Relaxed crystal structures

Na6(XeO6)(O2) (R-3), relaxed in r2SCAN:
{"group": "R-3", "cell": {"a": 8.785, "c": 9.172}, "sites": [["Xe", "3a", 0, 0, 0], ["Na", "18f", 0.1461, 0.4277, 0.9735], ["O", "18f", 0.1446, 0.1937, 0.1163], ["O", "6c", 0, 0, 0.4199]]}

Na6(XeO6)(O2) (P-1), relaxed in r2SCAN:
{"group": "P-1", "cell": {"a": 6.211, "b": 5.724, "c": 5.635, "alpha": 100.52, "beta": 103.21, "gamma": 90.23}, "sites": [["Xe", "1a", 0, 0, 0], ["Na", "2i", 0.8834, 0.7236, 0.4205], ["Na", "2i", 0.434, 0.8505, 0.7019], ["Na", "2i", 0.7355, 0.4656, 0.8394], ["O", "2i", 0.2527, 0.1383, 0.9485], ["O", "2i", 0.9342, 0.2907, 0.1695], ["O", "2i", 0.1634, 0.9257, 0.295], ["O", "2i", 0.5843, 0.5511, 0.4453]]}

K6(XeO6)(O2) (P-1), relaxed in r2SCAN:
{"group": "P-1", "cell": {"a": 6.627, "b": 6.486, "c": 6.387, "alpha": 100.6, "beta": 101.78, "gamma": 91.13}, "sites": [["Xe", "1a", 0, 0, 0], ["K", "2i", 0.9005, 0.7248, 0.429], ["K", "2i", 0.4443, 0.8599, 0.7087], ["K", "2i", 0.7299, 0.4619, 0.8518], ["O", "2i", 0.2285, 0.1336, 0.9436], ["O", "2i", 0.9318, 0.254, 0.1503], ["O", "2i", 0.1611, 0.9454, 0.2581], ["O", "2i", 0.5895, 0.5419, 0.464]]}

Mg6NbO8 (Cmmm), relaxed in r2SCAN:
{"group": "Cmmm", "cell": {"a": 6.017, "b": 8.543, "c": 11.846}, "sites": [["Nb", "4k", 0, 0, 0.1165], ["Mg", "4e", 0.25, 0.25, 0], ["Mg", "8m", 0.25, 0.25, 0.2526], ["Mg", "4k", 0, 0, 0.3784], ["Mg", "4l", 0, 0.5, 0.3692], ["Mg", "4f", 0.25, 0.25, 0.5], ["O", "4g", 0.255, 0, 0], ["O", "8n", 0, 0.231, 0.1231], ["O", "8o", 0.233, 0, 0.2545], ["O", "8n", 0, 0.2538, 0.3742], ["O", "4h", 0.249, 0, 0.5]]}

Ca6NbO8 (Cmmm), relaxed in r2SCAN:
{"group": "Cmmm", "cell": {"a": 6.826, "b": 9.494, "c": 12.981}, "sites": [["Nb", "4k", 0, 0, 0.1108], ["Ca", "4e", 0.25, 0.25, 0], ["Ca", "8m", 0.25, 0.25, 0.2431], ["Ca", "4k", 0, 0, 0.3713], ["Ca", "4l", 0, 0.5, 0.3633], ["Ca", "4f", 0.25, 0.25, 0.5], ["O", "4g", 0.2235, 0, 0], ["O", "8n", 0, 0.2087, 0.119], ["O", "8o", 0.2204, 0, 0.2387], ["O", "8n", 0, 0.2539, 0.3697], ["O", "4h", 0.2536, 0, 0.5]]}

Mg6NbO8 (Pmma), relaxed in r2SCAN:
{"group": "Pmma", "cell": {"a": 6.046, "b": 11.798, "c": 8.561}, "sites": [["Nb", "4k", 0.25, 0.1165, 0.7626], ["Mg", "2e", 0.25, 0, 0.1294], ["Mg", "2c", 0, 0, 0.5], ["Mg", "4g", 0, 0.2537, 0], ["Mg", "4h", 0, 0.2491, 0.5], ["Mg", "4k", 0.25, 0.378, 0.7489], ["Mg", "4k", 0.25, 0.3692, 0.2503], ["Mg", "2b", 0, 0.5, 0], ["Mg", "2d", 0, 0.5, 0.5], ["O", "4i", 1.0028, 0, 0.2664], ["O", "4k", 0.25, 0.1318, 0.9878], ["O", "4k", 0.25, 0.1237, 0.5259], ["O", "8l", 0.4836, 0.2525, 0.7521], ["O", "4k", 0.25, 0.3757, 0.0036], ["O", "4k", 0.25, 0.3732, 0.4962], ["O", "4j", -0.0012, 0.5, 0.2511]]}

Mg6NbO8 (Cmmm), relaxed in r2SCAN:
{"group": "Cmmm", "cell": {"a": 6.025, "b": 8.654, "c": 11.826}, "sites": [["Nb", "4k", 0, 0, 0.117], ["Mg", "4i", 0, 0.347, 0], ["Mg", "8m", 0.25, 0.25, 0.2529], ["Mg", "4k", 0, 0, 0.3782], ["Mg", "4l", 0, 0.5, 0.37], ["Mg", "4f", 0.25, 0.25, 0.5], ["O", "4g", 0.264, 0, 0], ["O", "8n", 0, 0.2252, 0.1344], ["O", "8o", 0.235, 0, 0.2528], ["O", "8n", 0, 0.2537, 0.3754], ["O", "4h", 0.249, 0, 0.5]]}

Mg6NbO8 (Cmme), relaxed in r2SCAN:
{"group": "Cmme", "cell": {"a": 6.009, "b": 8.688, "c": 23.554}, "sites": [["Nb", "4g", 0, 0.25, 0.0647], ["Nb", "4g", 0, 0.25, 0.1827], ["Mg", "4a", 0.25, 0, 0], ["Mg", "8m", 0, 0.5977, 0.1247], ["Mg", "8l", 0.25, 0, 0.2511], ["Mg", "4g", 0, 0.25, 0.3141], ["Mg", "4g", 0, 0.25, 0.6909], ["Mg", "8l", 0.25, 0, 0.3752], ["Mg", "4g", 0, 0.25, 0.4379], ["Mg", "4g", 0, 0.25, 0.5631], ["Mg", "4b", 0.25, 0, 0.5], ["O", "4e", 0.25, 0.25, 0], ["O", "8m", 0, 0.4741, 0.0578], ["O", "8n", 0.2638, 0.25, 0.1241], ["O", "8m", 0, 0.4745, 0.1916], ["O", "8n", 0.2355, 0.25, 0.2509], ["O", "8m", 0, 0.5037, 0.3125], ["O", "8n", 0.2495, 0.25, 0.3749], ["O", "8m", 0, 0.5, 0.4375], ["O", "4f", 0.25, 0.25, 0.5]]}

Mg6NbO8 (P2/c), relaxed in r2SCAN:
{"group": "P2/c", "cell": {"a": 5.265, "b": 23.645, "c": 5.281, "beta": 110.3}, "sites": [["Nb", "2e", 0, 0.0982, 0.25], ["Nb", "2e", 0, 0.2151, 0.25], ["Mg", "2f", 0.5, 0.0263, 0.25], ["Mg", "2e", 0, 0.9681, 0.25], ["Mg", "4g", 0.652, 0.1563, 0.5957], ["Mg", "2f", 0.5, 0.2831, 0.25], ["Mg", "2e", 0, 0.7171, 0.25], ["Mg", "2e", 0, 0.3459, 0.25], ["Mg", "2f", 0.5, 0.6591, 0.25], ["Mg", "2f", 0.5, 0.4069, 0.25], ["Mg", "2e", 0, 0.5933, 0.25], ["Mg", "2e", 0, 0.4691, 0.25], ["Mg", "2f", 0.5, 0.5318, 0.25], ["O", "4g", 0.239, 0.0302, 0.4816], ["O", "4g", 0.7742, 0.0892, 0.4738], ["O", "4g", 0.2628, 0.1566, 0.5153], ["O", "4g", 0.7742, 0.2237, 0.4746], ["O", "4g", 0.2349, 0.2829, 0.4848], ["O", "4g", 0.7463, 0.3442, 0.5038], ["O", "4g", 0.2494, 0.4065, 0.4994], ["O", "4g", 0.75, 0.4689, 0.4999]]}

Mg6WO8 (Cmmm), relaxed in r2SCAN:
{"group": "Cmmm", "cell": {"a": 6.03, "b": 8.702, "c": 11.596}, "sites": [["W", "4k", 0, 0, 0.1069], ["Mg", "4i", 0, 0.3449, 0], ["Mg", "8m", 0.25, 0.25, 0.2496], ["Mg", "4k", 0, 0, 0.3751], ["Mg", "4l", 0, 0.5, 0.3673], ["Mg", "4f", 0.25, 0.25, 0.5], ["O", "4g", 0.2699, 0, 0], ["O", "8n", 0, 0.2238, 0.1334], ["O", "8o", 0.2331, 0, 0.2452], ["O", "8n", 0, 0.2545, 0.3743], ["O", "4h", 0.2485, 0, 0.5]]}

Mg6TaO8 (Cmme), relaxed in r2SCAN:
{"group": "Cmme", "cell": {"a": 6.015, "b": 8.703, "c": 23.485}, "sites": [["Ta", "4g", 0, 0.25, 0.0645], ["Ta", "4g", 0, 0.25, 0.1821], ["Mg", "4a", 0.25, 0, 0], ["Mg", "8m", 0, 0.5978, 0.1244], ["Mg", "8l", 0.25, 0, 0.2506], ["Mg", "4g", 0, 0.25, 0.3137], ["Mg", "4g", 0, 0.25, 0.6915], ["Mg", "8l", 0.25, 0, 0.3749], ["Mg", "4g", 0, 0.25, 0.4377], ["Mg", "4g", 0, 0.25, 0.5633], ["Mg", "4b", 0.25, 0, 0.5], ["O", "4e", 0.25, 0.25, 0], ["O", "8m", 0, 0.4737, 0.0577], ["O", "8n", 0.2651, 0.25, 0.1238], ["O", "8m", 0, 0.4742, 0.1913], ["O", "8n", 0.2354, 0.25, 0.25], ["O", "8m", 0, 0.5038, 0.3121], ["O", "8n", 0.2495, 0.25, 0.3746], ["O", "8m", 0, 0.5, 0.4374], ["O", "4f", 0.25, 0.25, 0.5]]}
